Relaxed structures from a DFT study of gaseous CrF3; name: chromium trifluoride

They can include metastable forms and fragments. An ion may have rearranged or come apart. Learned potentials proposed many of the starting structures.

The neutral form of CrF3 (1 Cr and 3 F atoms, quartet), relaxed in ωB97X-D3(BJ):
4
pbc="F F F"
Cr 0 0 -0.001
F 0.342 1.031 -1.344
F 1.225 -0.329 1.17
F -1.567 -0.701 0.175

The cation of CrF3 (1 Cr and 3 F atoms, charge +1, triplet), relaxed in ωB97X-D3(BJ):
4
pbc="F F F"
Cr 0.001 0 -0.001
F 0.312 0.992 -1.285
F 1.179 -0.304 1.117
F -1.492 -0.688 0.169

The anion of CrF3 (1 Cr and 3 F atoms, charge -1, quintet), relaxed in ωB97X-D3(BJ):
4
pbc="F F F"
Cr -0.033 -0.086 0.109
F 0.383 1.041 -1.325
F 1.49 -0.28 1.236
F -1.841 -0.675 -0.02
